Relaxed crystal structures

Y4MgS2 (Cmcm), relaxed in r2SCAN+rVV10:
{"group": "Cmcm", "cell": {"a": 3.966, "b": 13.107, "c": 13.642}, "sites": [["Y", "4a", 0, 0, 0], ["Y", "4c", 0, 0.4237, 0.25], ["Y", "8f", 0, 0.2639, 0.6143], ["Mg", "4c", 0, 0.1073, 0.25], ["S", "8f", 0, 0.3661, 0.0576]]}

YMgCo2Ni2 (Imm2), relaxed in r2SCAN+rVV10:
{"group": "Imm2", "cell": {"a": 4.836, "b": 5.031, "c": 6.984}, "sites": [["Y", "2a", 0, 0, 0], ["Mg", "2b", 0, 0.5, 0.244], ["Co", "4c", 0.2526, 0, 0.3728], ["Ni", "4d", 0, 0.2475, 0.6229]]}

YMgCo2Ni2 (Imm2), relaxed in PBEsol:
{"group": "Imm2", "cell": {"a": 4.755, "b": 4.927, "c": 7.027}, "sites": [["Y", "2a", 0, 0, 0], ["Mg", "2b", 0, 0.5, 0.2447], ["Co", "4c", 0.2503, 0, 0.3755], ["Ni", "4d", 0, 0.2464, 0.6243]]}

GdMgNi3B (P6/mmm), relaxed in r2SCAN+rVV10:
{"group": "P6/mmm", "cell": {"a": 5.213, "c": 6.923}, "sites": [["Gd", "1a", 0, 0, 0], ["Gd", "1b", 0, 0, 0.5], ["Mg", "2c", "1/3", "2/3", 0], ["Ni", "6i", 0.5, 0, 0.3079], ["B", "2d", "1/3", "2/3", 0.5]]}

LaMgNi3B (P6/mmm), relaxed in r2SCAN+rVV10:
{"group": "P6/mmm", "cell": {"a": 5.334, "c": 6.953}, "sites": [["La", "1a", 0, 0, 0], ["La", "1b", 0, 0, 0.5], ["Mg", "2c", "1/3", "2/3", 0], ["Ni", "6i", 0.5, 0, 0.3103], ["B", "2d", "1/3", "2/3", 0.5]]}

GdMg2Ir (Cmcm), relaxed in r2SCAN+rVV10:
{"group": "Cmcm", "cell": {"a": 4.122, "b": 9.956, "c": 8.343}, "sites": [["Gd", "4c", 0, 0.0607, 0.25], ["Mg", "8f", 0, 0.3435, 0.0574], ["Ir", "4c", 0, 0.7628, 0.25]]}

Mg2FeIr5B2 (P4/mbm), relaxed in r2SCAN+rVV10:
{"group": "P4/mbm", "cell": {"a": 9.347, "c": 2.913}, "sites": [["Mg", "4g", 0.1765, 0.6765, 0], ["Fe", "2a", 0, 0, 0], ["Ir", "2c", 0, 0.5, 0.5], ["Ir", "8j", 0.0709, 0.2138, 0.5], ["B", "4g", 0.3741, 0.8741, 0]]}

CaMgNi3B (P6/mmm), relaxed in r2SCAN+rVV10:
{"group": "P6/mmm", "cell": {"a": 5.232, "c": 6.909}, "sites": [["Ca", "1a", 0, 0, 0], ["Ca", "1b", 0, 0, 0.5], ["Mg", "2c", "1/3", "2/3", 0], ["Ni", "6i", 0.5, 0, 0.3116], ["B", "2d", "1/3", "2/3", 0.5]]}
